Relaxed structures: P-6m2 WC(10-10) on P2/c ScTaO4(110)

9 cells of WC(10-10) on 2 of ScTaO4(110), with [1-210] along [1-11]; the film is strained by +3.5% and −0.9% in the plane and −0.7% along its normal. The learned potential PET-MAD placed the film on the substrate, for up to three pairs of terminations. DFT then relaxed up to 6 Å on each side of the interface, with the rest of the substrate held and the rest of the film rigid, and the same atoms of each slab alone.

The interface (45 C, 80 O, 20 Sc, 20 Ta and 45 W atoms), relaxed in r2SCAN+rVV10:
210
Lattice="4.9863 7.4342 0 -5.2306 7.4342 0 0 0 44.8" pbc="T T F"
O -3.867 8.332 7.224
O 1.242 8.332 7.224
O 1.822 4.347 7.287
O 1.7 11.781 7.287
Sc -3.513 6.354 7.857
Sc 1.596 6.354 7.857
Ta 1.345 2.64 7.967
Ta 1.223 10.075 7.967
O -0.383 3.022 8.38
O -0.506 10.456 8.38
O -1.757 6.916 8.478
O 3.352 6.916 8.478
O 0.611 6.033 9.615
O -2.998 9.793 9.602
O 2.11 9.793 9.602
O 0.489 13.467 9.615
Ta -1.082 6.923 10.203
Ta 4.027 6.922 10.203
Sc -1.083 3.192 10.251
Sc -1.205 10.627 10.251
O -0.229 1.213 10.451
O -1.994 5.03 10.486
O 3.115 5.03 10.486
O -0.351 8.648 10.451
O 0.668 3.717 11.303
O -2.727 7.324 11.256
O 2.382 7.324 11.256
O 0.546 11.152 11.303
Ta -3.637 5.409 11.518
Ta 1.472 5.409 11.518
Sc -3.735 9.116 11.517
Sc 1.373 9.116 11.517
O -0.158 6.382 12.047
O -0.28 13.817 12.047
O -2.011 10.109 12.171
O 3.097 10.109 12.171
O -2.885 5.328 13.245
O 2.223 5.328 13.245
O 0.538 1.627 13.345
O 0.415 9.061 13.345
Ta -1.094 2.616 13.881
Sc -1.155 6.332 13.882
Sc 3.953 6.332 13.882
Ta -1.216 10.05 13.881
O -0.331 4.335 14.086
O -2.139 8.148 14.119
O 2.97 8.148 14.119
O -0.453 11.769 14.086
O -2.848 10.414 14.944
O 2.261 10.414 14.944
O -4.533 6.793 14.977
O 0.575 6.793 14.977
Sc 1.399 4.796 15.181
Ta -3.77 8.512 15.182
Ta 1.338 8.512 15.182
Sc 1.277 12.23 15.181
O -0.171 2.066 15.718
O -0.293 9.5 15.718
O -1.979 5.8 15.818
O 3.13 5.8 15.818
O -3.007 8.429 16.911
O 2.101 8.429 16.911
O 0.415 4.729 17.011
O 0.293 12.163 17.011
Sc -1.155 1.999 17.547
Ta -1.216 5.717 17.547
Sc -1.277 9.433 17.547
Ta -1.338 13.151 17.547
O -2.139 3.815 17.784
O -0.453 7.436 17.751
O 4.655 7.436 17.751
O -2.261 11.249 17.784
O 0.575 2.46 18.643
O -2.848 6.082 18.61
O 2.261 6.082 18.61
O 0.453 9.895 18.643
Ta 1.338 4.179 18.848
Sc -3.831 7.897 18.847
Sc 1.277 7.897 18.847
Ta 1.216 11.614 18.848
O -0.293 5.168 19.383
O -0.415 12.602 19.383
O -2.101 8.901 19.483
O 3.007 8.901 19.483
O 2.087 4.075 20.582
O 2.026 11.535 20.555
O -4.803 7.849 20.662
O 0.294 7.854 20.662
Sc -1.232 5.089 21.226
Ta -1.325 8.806 21.201
Ta 3.767 8.809 21.213
Sc -1.427 12.535 21.193
O -2.261 6.882 21.415
O 2.856 6.917 21.448
O -0.567 10.518 21.372
O -0.445 3.084 21.505
O 0.475 5.574 22.249
O 2.137 9.177 22.265
O 0.306 12.96 22.291
O -2.912 9.162 22.382
Sc 1.186 10.992 22.418
Ta -3.889 7.228 22.468
Ta 1.207 7.29 22.548
Sc 1.332 3.596 22.571
O -0.286 0.771 23.048
O -0.465 8.197 23.06
O -2.148 11.98 23.113
O -2.146 4.553 23.239
O -3.244 7.133 24.211
O 1.956 7.163 24.228
O 0.304 10.726 24.204
O 0.464 3.985 24.378
Sc -1.772 8.301 24.691
Ta -1.222 11.553 24.738
Ta -1.273 4.059 24.837
Sc 3.732 7.74 24.783
O 3.356 9.731 25.171
O -2.453 10.187 25.157
O -0.904 13.3 25.403
O -0.605 6.783 25.623
C -1.72 4.484 26.906
C -0.087 6.898 26.879
C -0.639 11.05 27
C 2.186 5.27 27.106
C 3.894 7.78 27.082
C -2.311 8.514 27.068
C 0.599 2.782 27.159
C -3.977 6.106 27.194
C 1.558 9.374 27.151
W -2.655 10.638 27.635
W -1.002 13.13 27.634
W -1.404 2.362 27.665
W 0.289 4.824 27.713
W -2.028 6.516 27.727
W 1.935 7.335 27.685
W -4.312 8.165 27.694
W -0.368 8.997 27.727
W 1.289 11.466 27.693
C -0.257 1.55 29.381
C 1.429 4.02 29.39
C -0.879 5.672 29.382
C 3.093 6.495 29.369
C -3.177 7.33 29.4
C 0.779 8.133 29.379
C -1.521 9.819 29.384
C 2.451 10.632 29.359
C 0.139 12.287 29.375
W -0.562 3.61 30.201
W -2.859 5.258 30.207
W 1.099 6.086 30.199
W -1.195 7.74 30.208
W 2.761 8.564 30.197
W -3.493 9.396 30.197
W 0.461 10.22 30.2
W -1.833 11.872 30.197
W -0.173 14.346 30.199
C 0.588 2.784 31.873
C -1.71 4.436 31.873
C 2.25 5.262 31.873
C -4.007 6.088 31.873
C -0.047 6.914 31.873
C 3.912 7.74 31.873
C -2.345 8.566 31.873
C 1.615 9.392 31.873
C -0.683 11.044 31.873
W -1.395 2.371 32.7
W 0.267 4.849 32.7
W -2.03 6.501 32.7
W 1.929 7.327 32.7
W -4.328 8.153 32.7
W -0.368 8.979 32.7
W -2.666 10.631 32.7
W 1.294 11.457 32.7
W -1.004 13.109 32.7
C -0.245 1.546 34.367
C 1.417 4.024 34.367
C -0.881 5.676 34.367
C 3.079 6.502 34.367
C -3.178 7.328 34.367
C 0.781 8.154 34.367
C -1.516 9.806 34.367
C 2.443 10.632 34.367
C 0.146 12.284 34.367
W -0.564 3.611 35.214
W -2.861 5.263 35.214
W 1.098 6.089 35.214
W -1.199 7.741 35.214
W 2.76 8.567 35.214
W -3.497 9.393 35.214
W 0.463 10.22 35.214
W -1.835 11.871 35.214
W -0.173 14.35 35.214
C 0.584 2.784 36.919
C -1.714 4.436 36.919
C 2.246 5.262 36.919
C -4.011 6.088 36.919
C -0.052 6.914 36.919
C 3.908 7.74 36.919
C -2.349 8.566 36.919
C 1.61 9.392 36.919
C -0.687 11.044 36.919
W -1.396 2.37 37.613
W 0.267 4.848 37.613
W -2.031 6.5 37.613
W 1.929 7.326 37.613
W -4.329 8.152 37.613
W -0.369 8.978 37.613
W -2.667 10.63 37.613
W 1.293 11.456 37.613
W -1.004 13.108 37.613

The strained slab of P-6m2 WC(10-10) alone (45 C and 45 W atoms), relaxed in r2SCAN+rVV10:
90
Lattice="4.9863 7.4342 0 -5.2306 7.4342 0 0 0 24" pbc="T T F"
C 0.641 2.767 6.738
C -1.656 4.419 6.738
C 2.304 5.245 6.738
C -3.954 6.071 6.739
C 0.006 6.897 6.738
C 3.966 7.723 6.738
C -2.292 8.549 6.738
C 1.668 9.375 6.738
C -0.629 11.027 6.738
W -1.339 2.354 7.317
W 0.323 4.832 7.317
W -1.974 6.484 7.317
W 1.985 7.31 7.317
W -4.272 8.136 7.317
W -0.312 8.962 7.317
W -2.61 10.614 7.317
W 1.35 11.44 7.317
W -0.948 13.092 7.317
C -0.19 1.528 9.028
C 1.472 4.006 9.028
C -0.825 5.658 9.028
C 3.134 6.484 9.028
C -3.123 7.31 9.028
C 0.837 8.136 9.028
C -1.461 9.788 9.028
C 2.499 10.614 9.028
C 0.201 12.266 9.028
W -0.508 3.593 9.841
W -2.805 5.245 9.841
W 1.154 6.071 9.841
W -1.143 7.723 9.841
W 2.817 8.549 9.841
W -3.441 9.375 9.841
W 0.519 10.201 9.841
W -1.779 11.853 9.841
W -0.116 14.331 9.841
C 0.642 2.767 11.515
C -1.655 4.419 11.515
C 2.304 5.245 11.515
C -3.953 6.071 11.515
C 0.007 6.897 11.515
C 3.966 7.723 11.515
C -2.291 8.549 11.515
C 1.669 9.375 11.515
C -0.629 11.027 11.515
W -1.341 2.354 12.342
W 0.321 4.832 12.342
W -1.976 6.484 12.342
W 1.983 7.31 12.342
W -4.274 8.136 12.342
W -0.314 8.962 12.342
W -2.612 10.614 12.342
W 1.348 11.44 12.342
W -0.95 13.092 12.342
C -0.191 1.529 14.01
C 1.471 4.007 14.01
C -0.827 5.659 14.01
C 3.133 6.485 14.01
C -3.124 7.311 14.01
C 0.835 8.137 14.01
C -1.462 9.789 14.01
C 2.498 10.615 14.01
C 0.2 12.267 14.01
W -0.51 3.594 14.856
W -2.807 5.246 14.856
W 1.153 6.072 14.856
W -1.145 7.724 14.856
W 2.815 8.55 14.856
W -3.443 9.377 14.856
W 0.517 10.203 14.856
W -1.781 11.854 14.856
W -0.118 14.333 14.856
C 0.638 2.767 16.561
C -1.659 4.419 16.561
C 2.3 5.245 16.561
C -3.957 6.071 16.561
C 0.003 6.897 16.561
C 3.962 7.723 16.561
C -2.295 8.549 16.561
C 1.665 9.375 16.561
C -0.633 11.027 16.561
W -1.341 2.353 17.255
W 0.321 4.831 17.255
W -1.977 6.483 17.255
W 1.983 7.309 17.255
W -4.274 8.135 17.255
W -0.315 8.961 17.255
W -2.612 10.614 17.255
W 1.347 11.439 17.255
W -0.95 13.091 17.255
